Relaxed crystal structures

MgAl2O4 (Fd-3m), relaxed in LDA:
{"group": "Fd-3m", "origin": 2, "cell": {"a": 8.023}, "sites": [["Mg", "8a", 0.125, 0.125, 0.125], ["Al", "16d", 0.5, 0.5, 0.5], ["O", "32e", 0.2635, 0.2635, 0.2635]]}
